Relaxed structures: C2/c Y2SiO5(20-1) on P-3m1 TiS2(0001)

2 cells of Y2SiO5(20-1) on 12 of TiS2(0001), with [010] along [11-20]; the film is strained by +1.8% and −0.8% in the plane and −0.1% along its normal. The learned potential PET-MAD placed the film on the substrate, for up to three pairs of terminations. DFT then relaxed up to 6 Å on each side of the interface, with the rest of the substrate held and the rest of the film rigid, and the same atoms of each slab alone.

The interface (120 O, 96 S, 24 Si, 48 Ti and 48 Y atoms), relaxed in r2SCAN+rVV10:
336
Lattice="-6.8243 0 0 0 -17.7302 0 0 0 56" pbc="T T F"
S -5.12 -16.751 6.721
S -1.708 -16.751 6.721
S -3.414 -13.796 6.721
S -0.002 -13.796 6.721
S -5.12 -10.841 6.721
S -1.708 -10.841 6.721
S -3.414 -7.886 6.721
S -0.002 -7.886 6.721
S -5.12 -4.931 6.721
S -1.708 -4.931 6.721
S -3.414 -1.976 6.721
S -0.002 -1.976 6.721
Ti -5.123 -14.788 8.133
Ti -1.711 -14.788 8.133
Ti -3.417 -11.833 8.133
Ti -0.005 -11.833 8.133
Ti -5.123 -8.878 8.133
Ti -1.711 -8.878 8.133
Ti -3.417 -5.923 8.133
Ti -0.005 -5.923 8.133
Ti -5.123 -2.968 8.133
Ti -1.711 -2.968 8.133
Ti -3.417 -0.013 8.133
Ti -0.005 -0.013 8.133
S -3.414 -15.765 9.537
S -0.002 -15.765 9.537
S -5.12 -12.81 9.537
S -1.708 -12.81 9.537
S -3.414 -9.855 9.537
S -0.002 -9.855 9.537
S -5.12 -6.9 9.537
S -1.708 -6.9 9.537
S -3.414 -3.945 9.537
S -0.002 -3.945 9.537
S -5.12 -0.99 9.537
S -1.708 -0.99 9.537
S -5.118 -16.745 12.447
S -1.706 -16.745 12.447
S -3.412 -13.79 12.447
S 0 -13.79 12.447
S -5.118 -10.835 12.447
S -1.706 -10.835 12.447
S -3.412 -7.88 12.447
S 0 -7.88 12.447
S -5.118 -4.925 12.447
S -1.706 -4.925 12.447
S -3.412 -1.97 12.447
S 0 -1.97 12.447
Ti -5.118 -14.775 13.854
Ti -1.706 -14.775 13.854
Ti -3.412 -11.82 13.854
Ti 0 -11.82 13.854
Ti -5.118 -8.865 13.854
Ti -1.706 -8.865 13.854
Ti -3.412 -5.91 13.854
Ti 0 -5.91 13.854
Ti -5.118 -2.955 13.854
Ti -1.706 -2.955 13.854
Ti -3.412 0 13.854
Ti 0 0 13.854
S -3.412 -15.76 15.26
S 0 -15.76 15.26
S -5.118 -12.805 15.26
S -1.706 -12.805 15.26
S -3.412 -9.85 15.26
S 0 -9.85 15.26
S -5.118 -6.895 15.26
S -1.706 -6.895 15.26
S -3.412 -3.94 15.26
S 0 -3.94 15.26
S -5.118 -0.985 15.26
S -1.706 -0.985 15.26
S -5.118 -16.745 18.171
S -1.706 -16.745 18.171
S -3.412 -13.79 18.171
S 0 -13.79 18.171
S -5.118 -10.835 18.171
S -1.706 -10.835 18.171
S -3.412 -7.88 18.171
S 0 -7.88 18.171
S -5.118 -4.925 18.171
S -1.706 -4.925 18.171
S -3.412 -1.97 18.171
S 0 -1.97 18.171
Ti -5.118 -14.775 19.577
Ti -1.706 -14.775 19.577
Ti -3.412 -11.82 19.577
Ti 0 -11.82 19.577
Ti -5.118 -8.865 19.577
Ti -1.706 -8.865 19.577
Ti -3.412 -5.91 19.577
Ti 0 -5.91 19.577
Ti -5.118 -2.955 19.577
Ti -1.706 -2.955 19.577
Ti -3.412 0 19.577
Ti 0 0 19.577
S -3.412 -15.76 20.984
S 0 -15.76 20.984
S -5.118 -12.805 20.984
S -1.706 -12.805 20.984
S -3.412 -9.85 20.984
S 0 -9.85 20.984
S -5.118 -6.895 20.984
S -1.706 -6.895 20.984
S -3.412 -3.94 20.984
S 0 -3.94 20.984
S -5.118 -0.985 20.984
S -1.706 -0.985 20.984
S -5.15 -10.819 23.832
S -3.416 -7.863 23.846
S -0.037 -7.885 23.824
S -5.121 -4.887 23.84
S -5.094 -16.741 23.947
S -3.377 -13.773 23.853
S -0.037 -13.787 23.946
S -1.722 -10.819 23.873
S -1.718 -4.881 23.866
S -0.001 -1.99 23.898
S -3.374 -1.933 23.927
S -1.673 -16.706 24.025
Ti -3.459 -11.734 25.232
Ti -5.151 -8.813 25.227
Ti -3.434 -5.928 25.247
Ti -0.019 -5.936 25.201
Ti -3.406 -17.692 25.345
Ti -5.068 -14.677 25.255
Ti -6.805 -11.781 25.268
Ti -1.727 -8.848 25.285
Ti -5.072 -2.975 25.265
Ti -1.737 -2.985 25.313
Ti -6.756 -0.117 25.292
Ti -1.81 -14.698 25.353
S -5.148 -6.87 26.607
S -6.758 -15.76 26.655
S -5.139 -12.772 26.664
S -1.742 -12.728 26.742
S -3.452 -9.828 26.662
S -0.001 -9.811 26.7
S -1.718 -6.876 26.679
S -6.793 -3.987 26.699
S -3.417 -3.949 26.729
S -5.103 -0.999 26.746
S -3.435 -15.701 26.816
S -1.679 -0.976 26.773
O -6.349 -15.88 28.224
O -3.993 -7.78 28.793
O -4.636 -11.76 29.295
O -1.466 -3.085 29.259
Y -2.478 -12.269 29.499
Y -6.122 -3.518 29.472
O -0.747 -13.882 29.645
Si -0.215 -15.395 29.666
O -2.538 -10.048 29.712
Y -1.653 -1.008 29.719
Y -4.713 -9.625 29.793
O -6.283 -1.227 29.766
O -4.602 -5.351 29.863
O -3.758 -0.093 29.912
O -0.069 -8.841 30.027
Si -3.759 -6.769 29.991
O -1.381 -16.432 30.074
Y -3.47 -15.703 30.548
O -2.245 -6.401 30.529
O -4.313 -2.607 30.491
O -0.695 -11.39 30.626
Si -1.208 -9.84 30.619
Si -4.875 -1.071 30.577
O -5.76 -15.431 30.684
Y -6.646 -6.728 30.709
Y -5.781 -12.729 30.816
Y -2.562 -4.044 30.818
O -3.486 -13.525 31.019
O -0.215 -4.55 31.135
O -4.485 -7.563 31.255
O -5.059 -10.746 31.81
O -1.897 -1.959 31.751
O -1.681 -9.332 32.082
O -5.188 -0.541 32.079
O -3.601 -15.762 32.66
O -0.24 -6.798 32.747
Y -5.937 -16.257 32.936
Y -2.606 -7.409 32.886
O -5.696 -13.71 33.075
O -2.395 -4.834 33.067
Si -1.489 -1.473 33.231
O -0.928 -17.672 33.264
Y -3.374 -13.541 33.284
O -1.312 -12.595 33.418
Si -4.814 -10.395 33.365
Y -0.121 -4.614 33.353
O -4.816 -3.785 33.468
O -4.119 -8.957 33.662
O -0.834 -15.117 33.939
O -0.382 -2.45 33.913
Si -0.209 -13.606 34.05
O -3.794 -11.493 34.01
O -4.244 -6.306 34.047
Y -5.069 -1.631 34.044
Y -1.714 -10.436 34.059
Si -3.694 -4.787 34.087
O -6.196 -10.286 34.253
O -2.784 -1.421 34.253
Y -2.578 -16.601 34.431
Y -5.99 -7.736 34.431
O -4.91 -17.145 34.652
O -1.497 -8.28 34.652
O -3.256 -14.574 35.309
O -6.668 -5.709 35.309
O -6.67 -13.18 35.572
O -3.258 -4.315 35.572
O -1.499 -10.611 36.228
O -4.911 -1.746 36.228
Y -5.992 -11.155 36.45
Y -2.58 -2.289 36.45
O -2.792 -17.472 36.63
O -6.204 -8.607 36.63
Y -5.091 -17.282 36.834
Si -3.642 -14.124 36.812
Y -1.679 -8.417 36.834
Si -0.23 -5.259 36.812
O -0.389 -16.368 36.937
O -4.238 -12.614 36.914
O -3.801 -7.503 36.937
O -0.826 -3.749 36.914
O -4.719 -15.149 37.473
O -4.278 -10.038 37.498
O -1.307 -6.284 37.473
O -0.866 -1.173 37.498
Si -1.464 -17.393 37.602
Y -0.013 -14.238 37.579
Si -4.876 -8.528 37.602
Y -3.425 -5.372 37.579
O -2.317 -14.044 37.788
O -5.729 -5.179 37.788
Y -2.522 -11.501 37.965
Y -5.934 -2.636 37.965
O -0.192 -12.045 38.186
O -3.604 -3.18 38.186
O -1.845 -9.472 38.842
O -5.257 -0.607 38.842
O -1.844 -16.945 39.107
O -5.256 -8.08 39.107
O -0.189 -14.374 39.762
O -3.601 -5.509 39.762
Y -2.521 -14.916 39.985
Y -5.933 -6.051 39.985
O -2.309 -12.372 40.165
O -5.722 -3.506 40.165
Si -1.459 -9.023 40.346
Si -4.872 -0.158 40.346
O -4.277 -16.377 40.447
Y -0.01 -12.181 40.369
O -0.865 -7.512 40.447
Y -3.422 -3.315 40.369
O -4.713 -11.268 40.471
O -1.301 -2.403 40.471
O -4.234 -13.802 41.036
O -0.381 -10.048 41.006
O -0.822 -4.937 41.036
O -3.793 -1.183 41.006
Si -3.638 -12.292 41.137
Y -5.088 -9.136 41.114
Si -0.226 -3.427 41.137
Y -1.675 -0.27 41.114
O -2.784 -8.946 41.322
O -6.196 -0.081 41.322
Y -5.99 -15.262 41.501
Y -2.578 -6.397 41.501
O -1.497 -15.806 41.722
O -4.91 -6.941 41.722
O -6.668 -13.235 42.378
O -3.256 -4.37 42.378
O -3.258 -11.841 42.641
O -6.67 -2.976 42.641
O -4.911 -9.272 43.297
O -1.499 -0.407 43.297
Y -2.58 -9.816 43.519
Y -5.992 -0.951 43.519
O -6.204 -16.133 43.699
O -2.792 -7.268 43.699
Y -1.679 -15.943 43.903
Si -0.23 -12.785 43.882
Y -5.091 -7.078 43.903
Si -3.642 -3.92 43.882
O -3.801 -15.029 44.006
O -0.826 -11.275 43.983
O -0.389 -6.164 44.006
O -4.238 -2.41 43.983
O -4.204 -17.536 44.392
O -0.792 -8.671 44.392
O -1.366 -13.791 44.467
O -4.779 -4.926 44.467
Y -3.468 -12.924 44.576
Y -0.056 -4.059 44.576
Si -4.854 -16.075 44.653
Si -1.442 -7.21 44.653
O -5.759 -12.732 44.915
O -2.346 -3.867 44.915
Y -6.008 -10.149 45.101
Y -2.596 -1.284 45.101
O -3.639 -10.726 45.244
O -0.227 -1.861 45.244
O -1.677 -17.056 45.9
O -5.089 -8.191 45.9
O -5.09 -15.701 46.202
O -1.678 -6.836 46.202
O -3.51 -13.015 46.81
O -0.964 -10.071 46.817
O -0.097 -4.149 46.81
O -4.376 -1.206 46.817
Y -5.738 -13.632 47.203
Y -2.326 -4.766 47.203
O -0.681 -14.976 47.337
Y -3.17 -10.817 47.268
O -4.094 -6.111 47.337
Y -6.582 -1.952 47.268
Si -1.161 -16.548 47.353
Si -4.574 -7.683 47.353
O -5.557 -11.224 47.629
O -2.145 -2.359 47.629
O -0.01 -17.541 47.937
O -3.422 -8.676 47.937
Si -0.265 -10.843 48.13
Si -3.678 -1.978 48.13
Y -4.63 -16.835 48.175
Y -1.218 -7.97 48.175
O -2.472 -16.36 48.301
Y -2.497 -14.1 48.342
O -1.101 -12.271 48.259
O -5.885 -7.495 48.301
Y -5.909 -5.235 48.342
O -4.513 -3.406 48.259
O -4.601 -14.661 48.75
O -1.189 -5.796 48.75
O -0.6 -9.811 49.297
O -4.012 -0.946 49.297

The strained slab of C2/c Y2SiO5(20-1) alone (120 O, 24 Si and 48 Y atoms), relaxed in r2SCAN+rVV10:
192
Lattice="-6.8243 0 0 0 -17.7302 0 0 0 34.56" pbc="T T F"
O -0.592 -16.628 6.972
O -4.004 -7.763 6.972
O -4.585 -11.758 7.514
O -1.172 -2.893 7.515
Y -2.482 -12.314 7.912
O -2.446 -10.062 7.938
Y -5.894 -3.449 7.912
O -5.859 -1.197 7.938
O -1.145 -14.173 7.977
O -4.557 -5.308 7.977
Si -0.276 -15.578 8.13
Y -4.605 -9.594 8.102
Si -3.688 -6.713 8.13
Y -1.193 -0.729 8.102
O -6.808 -8.879 8.322
O -3.396 -0.014 8.323
O -5.57 -15.177 8.626
O -2.158 -6.312 8.626
O -0.654 -11.441 8.916
Si -1.144 -9.87 8.897
O -4.066 -2.576 8.916
Si -4.556 -1.005 8.897
Y -3.166 -15.594 8.983
Y -6.579 -6.728 8.983
Y -5.71 -12.782 9.066
Y -2.298 -3.917 9.066
O -3.499 -13.4 9.448
O -0.087 -4.535 9.448
O -0.962 -16.342 9.451
O -4.374 -7.477 9.452
O -5.012 -10.757 10.086
O -1.6 -1.892 10.087
O -1.672 -9.348 10.338
O -5.084 -0.483 10.338
O -3.64 -15.685 11.003
O -0.227 -6.82 11.003
Y -6.008 -16.248 11.153
Y -2.596 -7.383 11.153
O -5.775 -13.682 11.324
O -2.362 -4.817 11.324
Si -4.82 -10.366 11.644
Si -1.408 -1.501 11.644
Y -3.472 -13.486 11.684
Y -0.06 -4.621 11.684
O -1.383 -12.603 11.762
O -4.795 -3.738 11.762
O -4.162 -8.899 11.875
O -0.75 -0.034 11.875
O -0.834 -15.132 12.287
O -4.246 -6.267 12.287
Si -0.256 -13.613 12.353
O -3.807 -11.415 12.362
Y -1.7 -10.434 12.353
Si -3.668 -4.748 12.353
O -0.395 -2.55 12.362
Y -5.112 -1.569 12.353
O -6.195 -10.282 12.543
O -2.783 -1.417 12.543
Y -2.577 -16.598 12.721
Y -5.99 -7.733 12.721
O -4.909 -17.142 12.942
O -1.496 -8.276 12.942
O -3.255 -14.571 13.599
O -6.667 -5.706 13.599
O -6.669 -13.177 13.861
O -3.256 -4.312 13.861
O -1.498 -10.608 14.517
O -4.91 -1.743 14.517
Y -5.991 -11.151 14.74
Y -2.579 -2.286 14.74
O -2.791 -17.468 14.92
O -6.203 -8.603 14.92
Y -5.09 -17.279 15.124
Si -3.641 -14.121 15.102
Y -1.678 -8.414 15.124
Si -0.229 -5.256 15.102
O -0.388 -16.365 15.226
O -4.237 -12.611 15.203
O -3.8 -7.5 15.226
O -0.825 -3.745 15.203
O -4.718 -15.145 15.763
O -4.277 -10.034 15.788
O -1.306 -6.28 15.763
O -0.865 -1.169 15.788
Si -1.463 -17.39 15.892
Y -0.012 -14.234 15.869
Si -4.875 -8.524 15.892
Y -3.424 -5.369 15.869
O -2.316 -14.04 16.078
O -5.728 -5.175 16.078
Y -2.521 -11.497 16.254
Y -5.933 -2.632 16.254
O -0.191 -12.042 16.476
O -3.603 -3.177 16.476
O -1.844 -9.469 17.131
O -5.256 -0.603 17.131
O -1.843 -16.942 17.397
O -5.255 -8.076 17.397
O -0.188 -14.371 18.052
O -3.6 -5.506 18.052
Y -2.52 -14.912 18.275
Y -5.932 -6.047 18.275
O -2.308 -12.368 18.454
O -5.721 -3.503 18.454
Si -1.458 -9.02 18.635
Si -4.871 -0.154 18.635
O -4.276 -16.374 18.736
Y -0.009 -12.177 18.658
O -0.864 -7.508 18.736
Y -3.421 -3.312 18.658
O -4.712 -11.265 18.761
O -1.3 -2.4 18.761
O -4.233 -13.799 19.326
O -0.38 -10.044 19.296
O -0.821 -4.934 19.326
O -3.792 -1.179 19.296
Si -3.637 -12.289 19.426
Y -5.087 -9.132 19.404
Si -0.225 -3.424 19.426
Y -1.674 -0.267 19.404
O -2.783 -8.943 19.612
O -6.195 -0.078 19.612
Y -5.99 -15.259 19.791
Y -2.577 -6.394 19.791
O -1.496 -15.803 20.011
O -4.909 -6.937 20.011
O -6.667 -13.232 20.668
O -3.255 -4.367 20.668
O -3.256 -11.838 20.931
O -6.669 -2.973 20.931
O -4.91 -9.269 21.587
O -1.498 -0.404 21.587
Y -2.579 -9.812 21.809
Y -5.991 -0.947 21.809
O -6.203 -16.129 21.989
O -2.791 -7.264 21.989
Y -1.678 -15.94 22.193
Si -0.229 -12.782 22.171
Y -5.09 -7.074 22.193
Si -3.641 -3.917 22.171
O -3.8 -15.026 22.296
O -0.825 -11.271 22.273
O -0.388 -6.161 22.296
O -4.237 -2.406 22.273
O -4.203 -17.533 22.682
O -0.791 -8.668 22.682
O -1.365 -13.788 22.757
O -4.778 -4.923 22.757
Si -4.853 -16.072 22.943
Y -3.467 -12.92 22.865
Si -1.441 -7.207 22.943
Y -0.055 -4.055 22.865
O -5.758 -12.729 23.204
O -2.346 -3.864 23.204
Y -6.007 -10.146 23.391
Y -2.595 -1.281 23.391
O -3.638 -10.723 23.533
O -0.226 -1.858 23.533
O -1.676 -17.052 24.19
O -5.088 -8.187 24.19
O -5.089 -15.697 24.492
O -1.677 -6.832 24.492
O -3.509 -13.011 25.1
O -0.963 -10.068 25.107
O -0.096 -4.146 25.1
O -4.375 -1.203 25.107
Y -5.737 -13.628 25.493
Y -2.325 -4.763 25.493
Si -1.16 -16.544 25.643
O -0.68 -14.973 25.627
Y -3.169 -10.813 25.558
Si -4.573 -7.679 25.643
O -4.093 -6.108 25.627
Y -6.581 -1.948 25.558
O -5.556 -11.221 25.918
O -2.144 -2.356 25.918
O -0.009 -17.538 26.226
O -3.421 -8.673 26.226
Si -0.264 -10.839 26.419
Si -3.677 -1.974 26.419
Y -4.629 -16.831 26.464
O -1.1 -12.268 26.548
Y -1.217 -7.966 26.464
O -4.512 -3.403 26.548
O -2.471 -16.356 26.591
Y -2.496 -14.096 26.631
O -5.884 -7.491 26.591
Y -5.908 -5.231 26.631
O -4.601 -14.658 27.04
O -1.188 -5.793 27.04
O -0.599 -9.807 27.587
O -4.011 -0.942 27.587
